Relaxed surfaces of SbAsGa2 (Pmn21)

Miller indices refer to the conventional cell with roughly a = 4.1 Å, b = 14.4 Å, c = 6.8 Å. A slab's termination, or an adsorbate's site, needn't be the most stable one. Unless it was free, the lattice is the bulk crystal's, which may come from another functional.

A (120) slab (12 As, 24 Ga and 12 Sb atoms), relaxed in r2SCAN:
48
Lattice="6.8611 0 0 0 16.6205 0 0 0 22.8132" pbc="T T F"
Sb 3.496 3.642 6.722
Sb 3.494 7.906 6.877
As 3.477 15.972 7.012
As 3.472 11.918 7.172
Ga 1.125 3.821 7.682
Ga 1.225 16.086 7.672
Ga 1.109 7.809 7.847
Ga 1.216 11.776 7.857
Ga 4.027 1.458 8.17
Ga 4.229 5.729 8.211
Sb 6.715 1.612 8.307
Sb 6.719 13.963 8.334
Ga 4.003 13.989 8.402
As 6.759 5.775 8.474
As 6.772 9.824 8.514
Ga 4.189 9.94 8.455
Sb 3.333 1.548 10.734
Sb 3.37 5.757 10.731
Ga 0.867 9.762 10.845
As 3.378 9.873 10.811
Ga 0.873 14.014 10.822
As 3.339 13.966 10.798
Ga 0.7 1.685 10.857
Ga 0.697 5.735 10.866
Ga 4.128 11.927 11.948
Ga 4.304 3.648 11.991
As 6.77 3.696 12.015
As 6.809 7.788 12.002
Ga 4.298 7.9 11.968
Ga 4.13 15.976 11.957
Sb 6.801 11.905 12.082
Sb 6.764 16.113 12.079
As 3.342 7.838 14.299
As 3.329 11.887 14.339
Ga 0.573 3.673 14.411
Ga 0.758 7.721 14.358
Sb 3.288 3.699 14.48
Sb 3.284 16.049 14.507
Ga 0.798 11.933 14.602
Ga 0.597 16.203 14.643
Ga 4.646 5.885 14.956
Ga 4.54 9.853 14.966
Ga 4.655 1.576 15.141
Ga 4.556 13.841 15.131
As 0.042 5.743 15.641
As 0.047 1.689 15.801
Sb 0.064 9.755 15.937
Sb 0.065 14.02 16.092

A (100) slab (12 As, 24 Ga and 12 Sb atoms), relaxed in r2SCAN:
48
Lattice="6.8611 0 0 0 14.3884 0 0 0 24.6794" pbc="T T F"
Sb 3.426 0.453 6.728
Sb 6.846 10.2 6.799
As 6.847 3.22 7.067
As 3.408 7.712 7.154
Ga 1.035 1.103 7.516
Ga 4.574 2.648 7.568
Ga 4.429 9.8 7.717
Ga 1.1 8.059 7.774
Ga 4.125 13.702 9.035
Ga 0.886 11.289 9.06
Sb 6.775 13.764 9.133
Ga 0.685 4.204 9.215
Sb 3.357 4.289 9.203
As 6.803 6.575 9.33
Ga 4.297 6.774 9.256
As 3.357 11.352 9.261
Sb 3.348 0.55 11.242
Ga 0.718 0.729 11.283
Ga 4.326 2.996 11.306
As 6.788 3.06 11.283
As 3.38 7.831 11.314
Ga 4.13 10.196 11.342
Sb 6.803 10.15 11.264
Ga 0.869 7.667 11.364
Ga 0.7 4.192 13.338
Ga 4.3 6.721 13.315
Sb 3.372 4.238 13.415
As 6.811 6.557 13.366
As 3.358 11.329 13.397
Ga 0.895 11.392 13.373
Ga 4.149 13.659 13.397
Sb 6.778 13.838 13.438
As 3.372 7.814 15.349
As 6.788 3.037 15.418
Ga 0.866 7.615 15.423
Sb 3.344 0.625 15.546
Sb 6.788 10.1 15.477
Ga 4.116 10.184 15.465
Ga 0.694 0.687 15.644
Ga 4.317 3.1 15.62
Ga 4.531 6.33 16.905
Ga 0.998 4.589 16.962
Ga 1.143 11.741 17.111
Ga 4.466 13.285 17.163
As 6.838 6.677 17.525
As 3.417 11.168 17.612
Sb 3.416 4.189 17.88
Sb 6.856 13.935 17.951

A (110) slab (12 As, 24 Ga and 12 Sb atoms), relaxed in r2SCAN:
48
Lattice="6.8611 0 0 0 14.9777 0 0 0 25.9118" pbc="T T F"
Sb 3.432 5.229 6.841
Sb 3.488 1.071 7.661
Ga 1.025 5.395 7.837
As 6.839 7.545 7.847
Ga 4.53 7.038 8.353
Ga 1.116 1.438 8.563
Ga 4.237 3.426 8.654
As 6.757 3.508 8.904
As 3.463 11.959 8.904
Ga 1.209 12.201 9.556
Ga 4.027 14.265 9.574
Sb 6.712 14.435 9.706
Ga 0.875 7.896 10.117
As 3.378 8.1 10.229
Ga 4.101 10.446 10.736
Sb 6.778 10.292 10.757
Sb 3.378 4.081 11.089
Ga 0.706 4.06 11.222
As 6.81 6.332 11.816
Ga 4.297 6.451 11.856
Sb 3.343 14.95 12.047
Ga 0.712 0.138 12.164
Ga 4.321 2.307 12.776
As 6.784 2.364 12.837
Ga 0.891 10.938 13.136
As 3.353 10.88 13.075
Ga 4.143 13.107 13.748
Sb 6.774 13.272 13.865
Ga 0.866 6.793 14.056
As 3.379 6.913 14.096
Ga 4.137 9.185 14.69
Sb 6.809 9.163 14.823
Ga 0.67 2.799 15.176
Sb 3.347 2.952 15.155
As 6.808 5.145 15.683
Ga 4.305 5.349 15.795
Sb 3.281 13.788 16.206
Ga 0.596 13.957 16.338
Ga 4.639 1.044 16.355
As 0.033 1.286 17.008
As 3.326 9.737 17.008
Ga 0.807 9.819 17.258
Ga 4.547 11.807 17.349
Ga 1.1 6.207 17.559
As 3.408 5.699 18.064
Ga 4.455 7.85 18.074
Sb 0.057 12.174 18.25
Sb 0.001 8.016 19.071

A (010) slab (4 As, 8 Ga and 4 Sb atoms), relaxed in r2SCAN with the first 8 atoms held:
16
Lattice="4.1598 0 0 0 6.8611 0 0 0 26.3338" pbc="T T F"
Ga 2.08 4.179 10.696
Sb 2.08 6.845 10.676
As 0 3.408 11.836
Ga 0 0.952 11.931
Ga 0 4.193 14.159
Sb 0 6.809 14.367
Sb 2.08 3.378 15.503
Ga 2.08 0.762 15.711
As 0 0.044 6.947
Ga 0 4.662 7.753
Ga 2.08 0.782 8.145
As 2.08 3.385 8.298
Ga 2.08 4.259 18.014
As 2.08 6.792 18.051
Ga 0 1.148 18.616
Sb 0 3.567 19.483

A (160) slab (20 As, 40 Ga and 20 Sb atoms), relaxed in r2SCAN:
80
Lattice="6.8611 0 0 0 28.8089 0 0 0 22.8957" pbc="T T F"
Sb 3.424 2.489 6.688
Sb 0.018 28.55 6.798
Sb 6.84 20.993 6.969
Sb 3.421 9.741 7.092
As 3.408 23.497 7.112
As 6.854 6.966 7.204
Ga 4.411 0.203 7.431
As 6.82 13.843 7.42
As 3.404 16.35 7.469
Ga 1.022 2.017 7.579
Ga 4.571 7.503 7.714
Ga 1.107 23.208 7.705
Ga 1.023 9.038 7.883
Ga 4.427 21.441 7.861
Ga 1.107 15.865 8.016
Ga 4.556 14.341 8.139
Ga 4.314 3.352 9.038
Ga 4.137 24.736 9.1
Sb 3.331 27.29 9.083
As 6.785 3.44 9.228
Sb 6.763 24.973 9.228
Ga 0.7 27.522 9.153
Ga 0.673 5.833 9.29
Sb 3.357 5.809 9.278
Ga 0.878 20.112 9.313
As 3.34 19.902 9.428
Ga 4.273 10.505 9.512
As 6.804 10.499 9.505
Ga 0.842 12.814 9.489
Ga 4.107 17.507 9.535
Sb 6.777 17.653 9.505
As 3.369 12.818 9.637
Ga 0.689 2.163 11.227
Sb 3.37 2.183 11.209
Ga 4.31 28.524 11.219
As 6.781 28.596 11.241
As 6.813 6.907 11.408
Ga 0.869 9.218 11.426
Ga 4.123 21.17 11.407
Sb 3.338 23.704 11.413
Ga 4.3 6.978 11.47
As 3.383 9.288 11.488
Sb 6.768 21.301 11.483
Ga 0.692 23.835 11.489
Ga 4.12 14.032 11.668
Sb 6.8 14.013 11.687
As 3.351 16.409 11.655
Ga 0.879 16.481 11.677
As 6.799 3.377 13.259
Ga 4.273 3.381 13.407
Ga 0.842 5.69 13.383
As 3.373 5.697 13.391
Sb 3.346 27.351 13.391
Ga 0.676 27.498 13.361
As 6.77 25.103 13.467
Ga 4.104 10.363 13.605
Sb 6.787 10.387 13.618
Ga 4.309 24.892 13.583
As 3.354 12.756 13.667
Ga 4.131 17.482 13.743
Sb 3.332 20.032 13.668
Sb 6.762 17.715 13.813
Ga 0.706 20.269 13.796
Ga 0.883 12.843 13.857
Ga 1.125 1.855 14.757
Ga 4.537 0.33 14.88
Ga 4.454 7.157 15.013
Ga 0.996 23.564 15.035
Ga 1.14 8.692 15.181
Ga 4.537 21.797 15.191
Ga 4.453 14.179 15.317
As 6.834 28.654 15.426
As 3.39 2.353 15.476
Ga 0.981 15.993 15.464
As 3.423 9.23 15.692
Sb 6.852 6.455 15.803
As 6.839 21.508 15.784
Sb 3.41 24.012 15.926
Sb 3.448 16.455 16.097
Sb 6.854 13.707 16.207
